Relaxed structures: amorphous Be0.8Zr0.2O1.2 on 4H-SiC

The learned potential PET-MAD made the insulator by melting and quenching. DFT then relaxed each cell, the stacks only partly.

A periodic stack with two interfaces, and hydrogen caps where the channel is cut (Be44C120H24O78Si120Zr11), relaxed in r2SCAN:
397
Lattice="9.2284 5.328 0 -9.2284 5.328 0 0 0 43.3146" pbc="T T T"
Si -1.55 2.669 0.032
Si -0.036 5.332 0.008
Si -4.65 7.928 -0.004
Si -1.55 7.979 0.021
Si 0.001 10.639 0.003
Si -6.147 5.258 0.063
Si -3.076 5.353 0.129
C 3.019 1.748 0.577
C -0.016 1.771 0.616
C 4.593 4.401 0.571
C 7.679 4.438 0.595
C 1.536 4.463 0.61
C -0.004 7.1 0.624
C 3.109 7.127 0.575
C 6.148 7.077 0.573
C 1.532 9.73 0.619
C -4.601 4.422 0.673
C -1.55 4.435 0.672
C -3.094 7.126 0.688
Si -0.002 1.775 2.511
Si 3.062 1.773 2.503
Si -4.613 4.428 2.539
Si -1.538 4.439 2.538
Si 1.539 4.445 2.503
Si 4.611 4.429 2.491
Si 7.686 4.44 2.5
Si -3.079 7.114 2.543
Si 0.002 7.102 2.512
Si 3.086 7.112 2.489
Si 6.148 7.097 2.494
Si 1.538 9.756 2.516
C -1.538 0.888 3.142
C 1.538 0.888 3.142
C -6.152 3.552 3.142
C -3.076 3.552 3.142
C 0 3.552 3.142
C 3.076 3.552 3.142
C 6.152 3.552 3.142
C -4.614 6.216 3.142
C -1.538 6.216 3.142
C 1.538 6.216 3.142
C 4.614 6.216 3.142
C 0 8.88 3.142
Si -1.538 0.888 5.036
Si 1.538 0.888 5.036
Si -6.152 3.552 5.036
Si -3.076 3.552 5.036
Si 0 3.552 5.036
Si 3.076 3.552 5.036
Si 6.152 3.552 5.036
Si -4.614 6.216 5.036
Si -1.538 6.216 5.036
Si 1.538 6.216 5.036
Si 4.614 6.216 5.036
Si 0 8.88 5.036
C -3.076 1.776 5.666
C 0 1.776 5.666
C 3.076 1.776 5.666
C -7.69 4.44 5.666
C -4.614 4.44 5.666
C -1.538 4.44 5.666
C 1.538 4.44 5.666
C 4.614 4.44 5.666
C 7.69 4.44 5.666
C -3.076 7.104 5.666
C 0 7.104 5.666
C 3.076 7.104 5.666
Si -3.076 1.776 7.554
Si 0 1.776 7.554
Si 3.076 1.776 7.554
Si -7.69 4.44 7.554
Si -4.614 4.44 7.554
Si -1.538 4.44 7.554
Si 1.538 4.44 7.554
Si 4.614 4.44 7.554
Si 7.69 4.44 7.554
Si -3.076 7.104 7.554
Si 0 7.104 7.554
Si 3.076 7.104 7.554
C 0 0 8.178
C -4.614 2.664 8.178
C -1.538 2.664 8.178
C 1.538 2.664 8.178
C 4.614 2.664 8.178
C -6.152 5.328 8.178
C -3.076 5.328 8.178
C 0 5.328 8.178
C 3.076 5.328 8.178
C 6.152 5.328 8.178
C -1.538 7.992 8.178
C 1.538 7.992 8.178
Si 0 0 10.071
Si -4.614 2.664 10.071
Si -1.538 2.664 10.071
Si 1.538 2.664 10.071
Si 4.614 2.664 10.071
Si -6.152 5.328 10.071
Si -3.076 5.328 10.071
Si 0 5.328 10.071
Si 3.076 5.328 10.071
Si 6.152 5.328 10.071
Si -1.538 7.992 10.071
Si 1.538 7.992 10.071
C -3.076 1.776 10.702
C 0 1.776 10.702
C 3.076 1.776 10.702
C -7.69 4.44 10.702
C -4.614 4.44 10.702
C -1.538 4.44 10.702
C 1.538 4.44 10.702
C 4.614 4.44 10.702
C 7.69 4.44 10.702
C -3.076 7.104 10.702
C 0 7.104 10.702
C 3.076 7.104 10.702
H -3.076 1.776 11.772
H 0 1.776 11.772
H 3.076 1.776 11.772
H -7.69 4.44 11.772
H -4.614 4.44 11.772
H -1.538 4.44 11.772
H 1.538 4.44 11.772
H 4.614 4.44 11.772
H 7.69 4.44 11.772
H -3.076 7.104 11.772
H 0 7.104 11.772
H 3.076 7.104 11.772
H -3.076 1.776 15.632
H 0 1.776 15.632
H 3.076 1.776 15.632
H -7.69 4.44 15.632
H -4.614 4.44 15.632
H -1.538 4.44 15.632
H 1.538 4.44 15.632
H 4.614 4.44 15.632
H 7.69 4.44 15.632
H -3.076 7.104 15.632
H 0 7.104 15.632
H 3.076 7.104 15.632
C -3.076 1.776 16.702
C 0 1.776 16.702
C 3.076 1.776 16.702
C -7.69 4.44 16.702
C -4.614 4.44 16.702
C -1.538 4.44 16.702
C 1.538 4.44 16.702
C 4.614 4.44 16.702
C 7.69 4.44 16.702
C -3.076 7.104 16.702
C 0 7.104 16.702
C 3.076 7.104 16.702
Si 0 0 17.333
Si -4.614 2.664 17.333
Si -1.538 2.664 17.333
Si 1.538 2.664 17.333
Si 4.614 2.664 17.333
Si -6.152 5.328 17.333
Si -3.076 5.328 17.333
Si 0 5.328 17.333
Si 3.076 5.328 17.333
Si 6.152 5.328 17.333
Si -1.538 7.992 17.333
Si 1.538 7.992 17.333
C 0 0 19.227
C -4.614 2.664 19.227
C -1.538 2.664 19.227
C 1.538 2.664 19.227
C 4.614 2.664 19.227
C -6.152 5.328 19.227
C -3.076 5.328 19.227
C 0 5.328 19.227
C 3.076 5.328 19.227
C 6.152 5.328 19.227
C -1.538 7.992 19.227
C 1.538 7.992 19.227
Si -3.076 1.776 19.85
Si 0 1.776 19.85
Si 3.076 1.776 19.85
Si -7.69 4.44 19.85
Si -4.614 4.44 19.85
Si -1.538 4.44 19.85
Si 1.538 4.44 19.85
Si 4.614 4.44 19.85
Si 7.69 4.44 19.85
Si -3.076 7.104 19.85
Si 0 7.104 19.85
Si 3.076 7.104 19.85
C -3.076 1.776 21.738
C 0 1.776 21.738
C 3.076 1.776 21.738
C -7.69 4.44 21.738
C -4.614 4.44 21.738
C -1.538 4.44 21.738
C 1.538 4.44 21.738
C 4.614 4.44 21.738
C 7.69 4.44 21.738
C -3.076 7.104 21.738
C 0 7.104 21.738
C 3.076 7.104 21.738
Si -1.538 0.888 22.369
Si 1.538 0.888 22.369
Si -6.152 3.552 22.369
Si -3.076 3.552 22.369
Si 0 3.552 22.369
Si 3.076 3.552 22.369
Si 6.152 3.552 22.369
Si -4.614 6.216 22.369
Si -1.538 6.216 22.369
Si 1.538 6.216 22.369
Si 4.614 6.216 22.369
Si 0 8.88 22.369
C -1.538 0.888 24.262
C 1.538 0.888 24.262
C -6.152 3.552 24.262
C -3.076 3.552 24.262
C 0 3.552 24.262
C 3.076 3.552 24.262
C 6.152 3.552 24.262
C -4.614 6.216 24.262
C -1.538 6.216 24.262
C 1.538 6.216 24.262
C 4.614 6.216 24.262
C 0 8.88 24.262
Si -0.005 1.776 24.866
Si 3.081 1.783 24.914
Si -7.683 4.443 24.9
Si -4.616 4.438 24.891
Si -1.525 4.449 24.914
Si 1.538 4.44 24.875
Si 4.622 4.438 24.898
Si -3.081 7.098 24.888
Si 0.004 7.106 24.873
Si 3.063 7.101 24.94
Si 6.152 7.101 24.885
Si -1.528 9.763 24.906
C -0.013 1.789 26.72
C 1.555 4.441 26.733
C 0.01 7.123 26.726
C -3.075 1.775 26.757
C 3.09 1.807 26.832
C -4.614 4.428 26.768
C 4.657 4.439 26.782
C -7.657 4.475 26.796
C -1.491 4.47 26.847
C -3.082 7.079 26.767
C -1.497 9.751 26.821
C 3.035 7.095 26.921
Si 0.044 0.049 27.396
Si -1.542 2.667 27.363
Si 1.506 2.686 27.363
Si 3.099 5.246 27.418
Si -3.086 5.304 27.402
Si 6.194 5.33 27.408
Si -6.113 5.354 27.429
Si 0.108 5.389 27.423
Si -1.54 7.937 27.362
Si 4.62 7.982 27.412
Si -4.559 8 27.454
Si 1.455 8.066 27.47
O 0.205 0.297 29.027
O -1.522 2.573 29.021
O -4.459 2.664 29.029
O 1.192 2.71 28.961
O 3.057 4.846 29.015
O -3.163 5.215 29.045
O 6.314 5.324 29.027
O 0.47 5.727 29.033
O -1.508 7.611 28.993
O -6.016 5.4 29.072
O -4.371 8.041 29.094
O 0.975 8.3 29.078
Be -0.112 1.877 29.548
Be -0.058 7.152 29.631
Be 3.93 3.718 29.951
Be 2.011 5.573 30.012
Be 0.567 9.668 30.022
Zr -3.145 3.151 30.4
Be 1.502 3.008 30.498
Zr -2.653 6.666 30.502
O 2.972 2.492 30.874
Zr 6.529 4.953 30.934
O 2.691 6.713 30.921
O -0.733 9.713 30.945
O 4.503 4.715 31.046
Zr -5.976 5.696 30.993
O 0.118 2.357 31.057
O 1.547 4.487 31.107
O -2.131 4.713 31.24
O -0.547 6.774 31.185
O 1.799 9.603 31.21
Be 2.695 8.175 31.442
O -2.414 1.616 31.541
O -4.931 3.601 31.643
O -2.855 8.329 31.61
Be 3.662 5.769 31.76
O -4.26 6.322 31.846
Zr -0.235 4.642 31.935
Be -0.793 1.869 32.269
Be 3.114 2.745 32.417
Be -0.196 9.85 32.36
Be -0.288 7.251 32.667
Be -3.69 7.689 32.818
O -0.295 0.56 33.095
O 2.296 1.737 33.232
O -0.821 3.224 33.216
Be -5.19 3.281 33.159
O 2.595 7.945 33.169
O 3.975 5.817 33.31
O 0.053 8.609 33.27
O 4.241 3.178 33.44
O 0.023 5.949 33.489
Be 1.504 8.902 33.713
Be 1.131 0.862 33.912
Be 2.838 6.591 33.918
O 6.519 4.689 34.031
O -2.646 7.356 33.991
Be 4.832 4.658 34.139
Be -1.821 3.52 34.289
O -7.241 4.85 34.361
Be 3.302 2.239 34.453
O -4.826 3.794 34.548
Be -2.089 8.661 34.562
Be -5.775 5.018 34.778
O -2.463 2.259 34.928
Be 0.46 6.073 34.948
Be -3.13 6.251 34.942
O -2.34 4.808 34.983
O 1.985 6.26 35.148
O -4.999 6.351 35.097
Zr 7.763 5.883 35.221
O 0.376 1.356 35.263
O 2.441 2.966 35.645
O 4.546 4.629 35.773
O -1.142 9.018 35.857
Be 3.127 4.213 36.127
Be 1.274 2.123 36.199
Zr -3.656 3.405 36.223
O -0.328 6.228 36.293
Be -1.807 5.451 36.473
O -3.005 6.542 36.571
Be -4.524 6.769 36.562
Be 2.141 6.46 36.657
O 5.14 6.981 37.019
Be 4.606 5.499 37.103
O 7.681 6.133 37.333
O 1.78 7.83 37.309
O -5.201 4.204 37.389
O -2.112 4.163 37.413
O 2.777 5.209 37.358
Zr -0.293 8.018 37.355
O 1.042 1.711 37.663
O -5.431 6.734 37.788
Be -0.099 0.642 37.879
Be 2.946 8.633 38.034
Be 6.293 6.53 38.196
Be 2.403 1.636 38.374
Be -4.917 5.404 38.369
O 5.234 5.28 38.637
O 0.268 9.844 38.569
Be -1.682 3.477 38.714
Be 2.411 4.838 38.82
O -0.773 6.745 38.981
O -2.604 2.34 39.315
Be 0.119 5.524 39.45
O -3.201 8.127 39.443
O 2.938 3.566 39.529
O -0.517 4.095 39.545
O 1.599 5.876 39.585
O 2.976 8.833 39.581
O -4.325 5.307 39.794
O -7.116 6.447 39.848
Zr 4.888 4.201 40.224
Zr -7.859 4.605 40.295
Zr -2.298 6.698 40.31
Be 2.172 2.556 40.459
Be -5.065 3.938 40.545
Be -2.835 2.455 40.824
Be 2.062 6.453 40.934
Be -0.283 3.734 41.074
Be -4.716 6.029 41.189
O -4.286 2.856 41.541
O 1.232 2.892 41.639
O 6.01 5.228 41.608
O 3.116 5.491 41.636
O -4.746 7.672 41.639
O 1.57 7.857 41.617
O -1.54 2.798 41.689
O -5.948 5.081 41.717
O -0.17 5.234 41.697
O -1.599 7.876 41.712
O 0.136 10.561 41.698
O -3.218 5.532 41.829
Si -4.559 2.691 43.233
Si 6.132 5.287 43.243
Si 1.475 2.7 43.281
Si 3.085 5.349 43.274
Si 1.532 7.955 43.279

A periodic stack with two interfaces, and hydrogen caps where the channel is cut (Be44C120H24O78Si120Zr11), relaxed in r2SCAN:
397
Lattice="9.2284 5.328 0 -9.2284 5.328 0 0 0 43.4688" pbc="T T T"
Si -1.538 2.585 0.028
Si 1.568 2.654 0.003
Si 0.035 5.344 0.031
Si 3.077 5.273 0.013
Si 6.057 5.327 0.002
Si -4.554 7.999 0.001
Si 1.501 8.022 0.035
C -1.546 4.42 0.527
C 7.655 4.424 0.527
C 3.086 7.104 0.512
C 0.026 1.763 0.629
C -4.649 4.445 0.572
C -6.119 7.108 0.603
C -3.064 7.084 0.645
C 1.533 4.417 0.661
C 4.597 4.416 0.685
C 0 7.103 0.679
C 6.142 7.088 0.681
C 1.512 9.779 0.663
Si 0.008 1.773 2.515
Si -7.696 4.444 2.528
Si -4.623 4.441 2.489
Si -1.541 4.436 2.481
Si 1.538 4.432 2.527
Si 4.611 4.433 2.535
Si 7.683 4.435 2.479
Si -6.143 7.105 2.503
Si -3.074 7.099 2.518
Si -0.002 7.105 2.534
Si 3.082 7.104 2.478
Si 6.147 7.099 2.531
C -1.538 0.888 3.142
C 1.538 0.888 3.142
C -6.152 3.552 3.142
C -3.076 3.552 3.142
C 0 3.552 3.142
C 3.076 3.552 3.142
C 6.152 3.552 3.142
C -4.614 6.216 3.142
C -1.538 6.216 3.142
C 1.538 6.216 3.142
C 4.614 6.216 3.142
C 0 8.88 3.142
Si -1.538 0.888 5.036
Si 1.538 0.888 5.036
Si -6.152 3.552 5.036
Si -3.076 3.552 5.036
Si 0 3.552 5.036
Si 3.076 3.552 5.036
Si 6.152 3.552 5.036
Si -4.614 6.216 5.036
Si -1.538 6.216 5.036
Si 1.538 6.216 5.036
Si 4.614 6.216 5.036
Si 0 8.88 5.036
C -3.076 1.776 5.666
C 0 1.776 5.666
C 3.076 1.776 5.666
C -7.69 4.44 5.666
C -4.614 4.44 5.666
C -1.538 4.44 5.666
C 1.538 4.44 5.666
C 4.614 4.44 5.666
C 7.69 4.44 5.666
C -3.076 7.104 5.666
C 0 7.104 5.666
C 3.076 7.104 5.666
Si -3.076 1.776 7.554
Si 0 1.776 7.554
Si 3.076 1.776 7.554
Si -7.69 4.44 7.554
Si -4.614 4.44 7.554
Si -1.538 4.44 7.554
Si 1.538 4.44 7.554
Si 4.614 4.44 7.554
Si 7.69 4.44 7.554
Si -3.076 7.104 7.554
Si 0 7.104 7.554
Si 3.076 7.104 7.554
C 0 0 8.178
C -4.614 2.664 8.178
C -1.538 2.664 8.178
C 1.538 2.664 8.178
C 4.614 2.664 8.178
C -6.152 5.328 8.178
C -3.076 5.328 8.178
C 0 5.328 8.178
C 3.076 5.328 8.178
C 6.152 5.328 8.178
C -1.538 7.992 8.178
C 1.538 7.992 8.178
Si 0 0 10.071
Si -4.614 2.664 10.071
Si -1.538 2.664 10.071
Si 1.538 2.664 10.071
Si 4.614 2.664 10.071
Si -6.152 5.328 10.071
Si -3.076 5.328 10.071
Si 0 5.328 10.071
Si 3.076 5.328 10.071
Si 6.152 5.328 10.071
Si -1.538 7.992 10.071
Si 1.538 7.992 10.071
C -3.076 1.776 10.702
C 0 1.776 10.702
C 3.076 1.776 10.702
C -7.69 4.44 10.702
C -4.614 4.44 10.702
C -1.538 4.44 10.702
C 1.538 4.44 10.702
C 4.614 4.44 10.702
C 7.69 4.44 10.702
C -3.076 7.104 10.702
C 0 7.104 10.702
C 3.076 7.104 10.702
H -3.076 1.776 11.772
H 0 1.776 11.772
H 3.076 1.776 11.772
H -7.69 4.44 11.772
H -4.614 4.44 11.772
H -1.538 4.44 11.772
H 1.538 4.44 11.772
H 4.614 4.44 11.772
H 7.69 4.44 11.772
H -3.076 7.104 11.772
H 0 7.104 11.772
H 3.076 7.104 11.772
H -3.076 1.776 15.632
H 0 1.776 15.632
H 3.076 1.776 15.632
H -7.69 4.44 15.632
H -4.614 4.44 15.632
H -1.538 4.44 15.632
H 1.538 4.44 15.632
H 4.614 4.44 15.632
H 7.69 4.44 15.632
H -3.076 7.104 15.632
H 0 7.104 15.632
H 3.076 7.104 15.632
C -3.076 1.776 16.702
C 0 1.776 16.702
C 3.076 1.776 16.702
C -7.69 4.44 16.702
C -4.614 4.44 16.702
C -1.538 4.44 16.702
C 1.538 4.44 16.702
C 4.614 4.44 16.702
C 7.69 4.44 16.702
C -3.076 7.104 16.702
C 0 7.104 16.702
C 3.076 7.104 16.702
Si 0 0 17.333
Si -4.614 2.664 17.333
Si -1.538 2.664 17.333
Si 1.538 2.664 17.333
Si 4.614 2.664 17.333
Si -6.152 5.328 17.333
Si -3.076 5.328 17.333
Si 0 5.328 17.333
Si 3.076 5.328 17.333
Si 6.152 5.328 17.333
Si -1.538 7.992 17.333
Si 1.538 7.992 17.333
C 0 0 19.227
C -4.614 2.664 19.227
C -1.538 2.664 19.227
C 1.538 2.664 19.227
C 4.614 2.664 19.227
C -6.152 5.328 19.227
C -3.076 5.328 19.227
C 0 5.328 19.227
C 3.076 5.328 19.227
C 6.152 5.328 19.227
C -1.538 7.992 19.227
C 1.538 7.992 19.227
Si -3.076 1.776 19.85
Si 0 1.776 19.85
Si 3.076 1.776 19.85
Si -7.69 4.44 19.85
Si -4.614 4.44 19.85
Si -1.538 4.44 19.85
Si 1.538 4.44 19.85
Si 4.614 4.44 19.85
Si 7.69 4.44 19.85
Si -3.076 7.104 19.85
Si 0 7.104 19.85
Si 3.076 7.104 19.85
C -3.076 1.776 21.738
C 0 1.776 21.738
C 3.076 1.776 21.738
C -7.69 4.44 21.738
C -4.614 4.44 21.738
C -1.538 4.44 21.738
C 1.538 4.44 21.738
C 4.614 4.44 21.738
C 7.69 4.44 21.738
C -3.076 7.104 21.738
C 0 7.104 21.738
C 3.076 7.104 21.738
Si -1.538 0.888 22.369
Si 1.538 0.888 22.369
Si -6.152 3.552 22.369
Si -3.076 3.552 22.369
Si 0 3.552 22.369
Si 3.076 3.552 22.369
Si 6.152 3.552 22.369
Si -4.614 6.216 22.369
Si -1.538 6.216 22.369
Si 1.538 6.216 22.369
Si 4.614 6.216 22.369
Si 0 8.88 22.369
C -1.538 0.888 24.262
C 1.538 0.888 24.262
C -6.152 3.552 24.262
C -3.076 3.552 24.262
C 0 3.552 24.262
C 3.076 3.552 24.262
C 6.152 3.552 24.262
C -4.614 6.216 24.262
C -1.538 6.216 24.262
C 1.538 6.216 24.262
C 4.614 6.216 24.262
C 0 8.88 24.262
Si -3.075 1.778 24.891
Si -0.004 1.776 24.874
Si -7.678 4.441 24.919
Si -4.616 4.443 24.866
Si -1.537 4.426 24.85
Si 1.542 4.446 24.859
Si 4.603 4.447 24.928
Si -6.147 7.099 24.897
Si -3.075 7.109 24.895
Si -0.001 7.105 24.882
Si 3.069 7.104 24.911
Si -1.527 9.769 24.929
C 0.003 1.788 26.733
C -1.534 4.404 26.702
C -4.602 4.456 26.727
C 1.539 4.458 26.715
C -3.081 1.784 26.776
C -7.646 4.447 26.842
C -6.138 7.11 26.8
C -3.07 7.117 26.801
C -0.005 7.097 26.762
C 3.053 7.125 26.831
C 4.586 4.469 26.879
C -1.503 9.777 26.875
Si 1.533 2.686 27.302
Si -3.039 5.303 27.284
Si -0.024 5.297 27.286
Si -1.525 2.639 27.416
Si -4.62 2.692 27.37
Si 6.159 5.354 27.419
Si -1.515 7.966 27.44
Si 0.083 0.062 27.463
Si 4.615 2.678 27.458
Si -6.084 5.349 27.458
Si 2.986 5.37 27.485
Si 1.491 8.003 27.455
O 1.505 2.874 28.918
O -2.938 5.099 28.927
O -0.124 5.093 28.921
O 0.382 0.293 29.043
O -4.641 2.934 28.978
O -1.496 2.521 29.067
O -5.686 5.423 29.116
O 2.56 5.468 29.126
O 6.201 5.482 29.057
O -1.441 7.781 29.101
O 1.275 7.938 29.097
O -4.582 7.971 29.102
Be -4.324 4.477 29.503
Be 1.29 4.363 29.552
Be -1.533 5.103 29.663
Be -2.261 1.443 29.941
Be -5.33 6.87 30.049
Be 2.077 6.88 30.066
Be -0.035 7.757 30.16
Be 5.381 5.477 30.364
Zr 0.574 1.722 30.506
Be 4.503 7.924 30.616
Zr -2.888 7.981 30.707
O -1.285 0.836 31.036
O 0.833 3.873 30.984
O -4.348 4.094 31.032
O -4.079 6.489 30.988
O 5.61 6.881 30.951
O 2.631 1.662 31.112
O -1.503 5.56 31.116
O 0.82 6.561 31.061
O 2.989 7.746 31.09
O 5.412 4.319 31.296
O -0.85 8.589 31.384
Be 0.048 5.234 31.563
Zr -6.291 4.771 31.716
O -8.289 5.194 31.804
Be -0.643 10.153 31.783
O 2.971 5.139 32.23
O -1.818 3.349 32.351
Zr -3.08 5.082 32.494
Be 4.511 4.676 32.619
O 0.448 2.127 32.81
Zr 2.279 3.327 32.794
O -2.594 7.45 32.808
Be -1.063 7.84 32.815
Zr -2.431 1.424 32.918
Be -0.437 3.408 32.929
Zr 1.997 6.905 32.919
O -5.129 5.497 33.126
O 4.22 3.204 33.222
O 0.27 4.774 33.198
Be 0.432 0.556 33.347
O 8.189 5.234 33.297
O 2.565 8.834 33.401
O -3.91 3.398 33.583
O 5.193 5.742 33.58
O 0.024 7.215 33.679
Be -3.777 7.837 33.802
Be -5.276 4.11 33.958
Be -0.393 5.713 34.388
O -2.086 5.425 34.626
O -7.891 5.822 34.657
O 2.798 6.155 34.673
O -1.881 2.109 34.826
O 2.001 3.206 34.868
Be 4.38 6.006 34.911
O -3.569 7.619 35.281
Be 1.231 1.929 35.352
O -5.255 4.329 35.502
Zr -3.29 3.455 35.563
Be -2.475 6.621 35.717
O 0.385 5.701 35.855
Zr -7.119 4.521 36.019
O 4.927 7.085 35.972
Be -1.281 1.48 36.121
O 4.566 4.7 36.141
Zr 2.208 4.887 36.221
Be 4.862 3.119 36.324
O 0.12 2.003 36.38
Be -0.118 7.016 36.573
Be 5.554 5.872 36.692
O 1.014 8.19 36.866
O -1.609 7.036 36.968
O 7.004 6.165 37.197
O -3.086 4.286 37.336
O -7.003 5.907 37.329
O -4.887 7.75 37.576
Be 0.353 2.788 37.688
O 1.891 3.336 37.705
Be 2.87 1.988 38.011
O 2.562 5.916 37.985
O -5.738 3.846 38.288
Be -4.199 3.995 38.4
O -0.951 2.81 38.503
Be -2.023 6.662 38.509
Be -1.775 1.481 38.578
Be -1.967 4.045 38.714
Zr 1.934 7.823 38.652
Be -6.728 5.24 38.88
Be 4.893 2.84 38.973
Be 2.61 4.454 38.955
O -1.255 5.392 39.009
O -6.42 6.672 39.53
O -3.056 7.381 39.495
O -3.317 3.746 39.622
O 4.078 4.044 39.615
Be 0.146 5.487 39.574
O 1.474 9.623 39.642
O 1.336 4.55 39.825
O 0.472 7.04 39.755
O 7.148 6.261 39.958
Be -0.988 1.011 41.037
Be 2.469 1.513 40.997
Be -3.61 4.08 41.044
Be 4.425 4.313 41.128
Be -2.977 7.207 41.06
Be 6.195 6.838 41.16
Be 1.313 9.754 41.174
Be 1.6 4.436 41.298
Be 0.085 7.167 41.278
O 0.024 0.039 41.768
O 1.685 2.713 41.81
O -4.176 2.771 41.792
O -6.579 5.437 41.83
O -3.255 5.447 41.773
O -1.485 7.595 41.809
O -4.282 8.124 41.834
O -1.609 2.183 41.902
O 3.068 4.958 41.866
O 0.353 5.523 41.898
O 5.685 5.457 41.865
O 1.208 8.238 41.893
Si -4.554 2.673 43.419
Si -3.11 5.344 43.426
Si -1.533 7.929 43.443
Si -6.218 5.344 43.452
Si 9.211 5.327 43.454
